Relaxed structures: P63/mmc Ti2GaC(0001) on Fm-3m TiN(100)

8 cells of Ti2GaC(0001) on 7 of TiN(100), with [11-20] along [011]; the film is strained by −1.3% and −2.3% in the plane and +1.1% along its normal. The learned potential PET-MAD placed the film on the substrate, for up to three pairs of terminations. DFT then relaxed up to 6 Å on each side of the interface, with the rest of the substrate held and the rest of the film rigid, and the same atoms of each slab alone.

The interface (16 C, 16 Ga, 42 N and 74 Ti atoms), relaxed in r2SCAN+rVV10:
148
Lattice="2.9929 0 0 0 20.9503 0 0 0 38.4" pbc="T T F"
N 0.001 0 7.202
N 0.001 2.993 7.202
N 0.001 5.985 7.202
N 0.001 8.978 7.202
N 0.001 11.971 7.202
N 0.001 14.964 7.202
N 0.001 17.957 7.202
Ti 1.496 1.494 7.384
Ti 1.496 4.487 7.384
Ti 1.496 7.48 7.384
Ti 1.496 10.473 7.384
Ti 1.496 13.466 7.384
Ti 1.496 16.459 7.384
Ti 1.496 19.451 7.384
Ti 2.991 -0.002 9.385
N 1.496 1.495 9.365
Ti 2.991 2.991 9.385
N 1.496 4.488 9.365
Ti 2.991 5.984 9.385
N 1.496 7.481 9.365
Ti 2.991 8.977 9.385
N 1.496 10.473 9.365
Ti 2.991 11.97 9.385
N 1.496 13.466 9.365
Ti 2.991 14.962 9.385
N 1.496 16.459 9.365
Ti 2.991 17.955 9.385
N 1.496 19.452 9.365
N 2.992 -0.001 11.495
Ti 1.494 1.496 11.465
N 2.992 2.992 11.495
Ti 1.494 4.489 11.465
N 2.992 5.984 11.495
Ti 1.494 7.482 11.465
N 2.992 8.977 11.495
Ti 1.494 10.475 11.465
N 2.992 11.97 11.495
Ti 1.494 13.468 11.465
N 2.992 14.963 11.495
Ti 1.494 16.461 11.465
N 2.992 17.956 11.495
Ti 1.494 19.454 11.465
N 1.495 4.488 13.545
N 1.495 1.498 13.563
Ti 2.991 2.993 13.58
Ti 2.991 5.984 13.579
N 1.495 7.481 13.561
Ti 2.991 8.981 13.587
N 1.495 10.477 13.57
Ti 2.991 11.978 13.631
N 1.495 13.47 13.628
N 1.495 16.455 13.615
Ti 2.991 17.96 13.627
N 1.495 19.454 13.567
Ti 2.991 20.946 13.589
Ti 2.991 14.955 13.666
N 2.992 3.003 15.645
Ti 1.495 4.481 15.64
N 2.991 5.97 15.643
N 2.991 8.954 15.648
N 2.992 0.021 15.654
Ti 1.495 1.526 15.653
Ti 1.495 7.459 15.653
Ti 1.495 10.446 15.679
N 2.991 11.967 15.716
Ti 1.495 16.462 15.688
N 2.991 17.963 15.714
Ti 1.495 19.466 15.676
Ti 1.495 13.482 15.758
N 2.991 14.973 15.804
Ti 2.992 0.079 17.648
Ti 2.992 5.938 17.636
Ti 2.992 3.04 17.65
Ti 2.992 8.888 17.653
Ti 2.991 11.812 17.718
Ti 2.992 18.139 17.728
N 1.495 4.488 17.804
N 1.495 10.34 17.835
N 1.495 19.582 17.829
Ti 2.992 14.965 17.905
N 1.495 1.554 18.106
N 1.495 7.407 18.066
N 1.496 13.396 18.386
N 1.496 16.536 18.589
Ti 1.496 4.479 19.928
Ti 2.993 1.773 20.008
Ti 0 7.25 20.007
Ti 1.496 9.911 19.951
Ti 1.496 20.002 19.97
Ti 0 12.622 20.141
Ti 0 17.325 20.133
Ti 1.496 14.97 20.2
C 2.993 5.402 21.14
C 2.993 0.035 21.169
C 1.496 2.705 21.164
C 1.496 8.072 21.186
C 0 10.716 21.198
C 1.496 18.361 21.258
C 1.496 13.267 21.416
C 0 15.795 21.43
Ti 1.496 0.942 22.328
Ti 2.993 3.612 22.304
Ti 1.496 6.255 22.313
Ti 0 8.915 22.335
Ti 1.496 11.481 22.407
Ti 0 19.288 22.366
Ti 0 14.092 22.536
Ti 1.496 16.712 22.512
Ga 2.992 1.883 24.599
Ga 1.496 4.502 24.599
Ga 2.992 7.121 24.599
Ga 1.496 9.739 24.599
Ga 2.992 12.358 24.599
Ga 1.496 14.977 24.599
Ga 2.992 17.596 24.599
Ga 1.496 20.215 24.599
Ti 1.499 1.006 26.771
Ti 0.002 3.624 26.771
Ti 1.499 6.243 26.771
Ti 0.002 8.862 26.771
Ti 1.499 11.481 26.771
Ti 0.002 14.1 26.771
Ti 1.499 16.718 26.771
Ti 0.002 19.337 26.771
C 0.002 0.13 27.927
C 1.499 2.748 27.927
C 0.002 5.367 27.927
C 1.499 7.986 27.927
C 0.002 10.605 27.927
C 1.499 13.223 27.927
C 0.002 15.842 27.927
C 1.499 18.461 27.927
Ti 0.003 1.875 29.096
Ti 1.499 4.494 29.096
Ti 0.003 7.112 29.096
Ti 1.499 9.731 29.096
Ti 0.003 12.35 29.096
Ti 1.499 14.969 29.096
Ti 0.003 17.588 29.096
Ti 1.499 20.206 29.096
Ga 1.501 1.001 31.248
Ga 0.005 3.62 31.248
Ga 1.501 6.239 31.248
Ga 0.005 8.857 31.248
Ga 1.501 11.476 31.248
Ga 0.005 14.095 31.248
Ga 1.501 16.714 31.248
Ga 0.005 19.332 31.248

The strained slab of P63/mmc Ti2GaC(0001) alone (16 C, 16 Ga and 32 Ti atoms), relaxed in r2SCAN+rVV10:
64
Lattice="2.9929 0 0 0 20.9503 0 0 0 25.6" pbc="T T F"
Ti 0.001 1.865 7.213
Ti 1.497 4.484 7.213
Ti 0.001 7.102 7.213
Ti 1.497 9.721 7.213
Ti 0.001 12.34 7.213
Ti 1.497 14.959 7.213
Ti 0.001 17.577 7.213
Ti 1.497 20.197 7.213
C 0.001 0.119 8.358
C 1.497 2.738 8.358
C 0.001 5.356 8.358
C 1.497 7.975 8.357
C 0.001 10.594 8.358
C 1.497 13.213 8.358
C 0.001 15.832 8.358
C 1.497 18.451 8.358
Ti 1.497 0.993 9.53
Ti 0.001 3.612 9.53
Ti 1.497 6.231 9.53
Ti 0.001 8.849 9.53
Ti 1.497 11.468 9.53
Ti 0.001 14.087 9.53
Ti 1.497 16.706 9.53
Ti 0.001 19.325 9.53
Ga 2.992 1.871 11.727
Ga 1.496 4.49 11.727
Ga 2.992 7.109 11.727
Ga 1.496 9.727 11.727
Ga 2.992 12.346 11.727
Ga 1.496 14.965 11.727
Ga 2.992 17.584 11.727
Ga 1.496 20.203 11.727
Ti 1.499 0.994 13.9
Ti 0.002 3.612 13.9
Ti 1.499 6.231 13.9
Ti 0.002 8.85 13.9
Ti 1.499 11.469 13.9
Ti 0.002 14.088 13.9
Ti 1.499 16.706 13.9
Ti 0.002 19.325 13.9
C 0.002 0.118 15.056
C 1.499 2.736 15.056
C 0.002 5.355 15.056
C 1.499 7.974 15.056
C 0.002 10.593 15.056
C 1.499 13.211 15.056
C 0.002 15.83 15.056
C 1.499 18.449 15.056
Ti 0.003 1.863 16.224
Ti 1.499 4.482 16.224
Ti 0.003 7.101 16.224
Ti 1.499 9.719 16.224
Ti 0.003 12.338 16.224
Ti 1.499 14.957 16.224
Ti 0.003 17.576 16.224
Ti 1.499 20.195 16.224
Ga 1.501 0.989 18.377
Ga 0.005 3.608 18.377
Ga 1.501 6.226 18.377
Ga 0.005 8.845 18.377
Ga 1.501 11.464 18.377
Ga 0.005 14.083 18.377
Ga 1.501 16.702 18.377
Ga 0.005 19.32 18.377
